Relaxed structures from a DFT study of the reaction Ni(CH2CHCH2)(Cp)* → Ni(cyclo[CCHCHCHCH])(CH2CHCH2)* + H* on Al/Ni-terminated NiAl(110) precovered with 3.2 I per nm²

They can include metastable forms and reference structures, such as a clean host or a free molecule. Learned potentials proposed many of the starting structures, and made any amorphous part.

A slab (Al32I3Ni32), relaxed in rev-vdW-DF2 with the first 32 atoms held:
67
Lattice="9.9787 0 0 -3.3262 9.408 0 0 0 27.5" pbc="T T F"
Ni 0 0 6
Al 2.495 0 6
Ni 4.989 0 6
Al 7.484 0 6
Al -0.832 2.352 6
Ni 1.663 2.352 6
Al 4.158 2.352 6
Ni 6.652 2.352 6
Ni -1.663 4.704 6
Al 0.832 4.704 6
Ni 3.326 4.704 6
Al 5.821 4.704 6
Al -2.495 7.056 6
Ni 0 7.056 6
Al 2.495 7.056 6
Ni 4.989 7.056 6
Al 0.832 1.176 8.037
Ni 3.326 1.176 8.037
Al 5.821 1.176 8.037
Ni 8.316 1.176 8.037
Ni 0 3.528 8.037
Al 2.495 3.528 8.037
Ni 4.989 3.528 8.037
Al 7.484 3.528 8.037
Al -0.832 5.88 8.037
Ni 1.663 5.88 8.037
Al 4.158 5.88 8.037
Ni 6.653 5.88 8.037
Ni -1.663 8.232 8.037
Al 0.832 8.232 8.037
Ni 3.326 8.232 8.037
Al 5.821 8.232 8.037
Ni 4.977 0.011 10.05
Al 7.479 0.002 10.026
Al 9.143 2.354 10.044
Al 0.833 4.704 10.049
Al 5.82 4.707 10.05
Al 2.492 7.059 10.044
Ni 4.998 7.052 10.048
Ni -3.321 9.401 10.049
Al 2.49 0.001 10.05
Ni 1.653 2.347 10.083
Al 4.161 2.35 10.068
Ni 6.638 2.359 10.05
Ni 3.329 4.714 10.082
Ni 8.313 4.699 10.072
Ni 0.004 7.062 10.071
Al 7.478 7.061 10.069
Ni 8.285 1.145 11.966
Ni 3.331 1.164 12.019
Ni -0.019 3.528 12.016
Ni 5.001 3.528 12.018
Ni 1.659 5.899 12.017
Ni 6.652 5.877 12.023
Ni -1.659 8.233 12.023
Ni 3.345 8.27 11.967
Al 0.745 1.195 12.098
Al 2.544 3.494 12.078
Al 7.521 3.467 12.099
Al -0.874 5.911 12.079
Al 4.113 5.955 12.097
Al 0.901 8.217 12.098
Al 5.802 8.245 12.138
Al 5.832 1.168 12.157
I 2.368 0.099 14.276
I 1.001 4.582 14.272
I 5.701 4.778 14.276
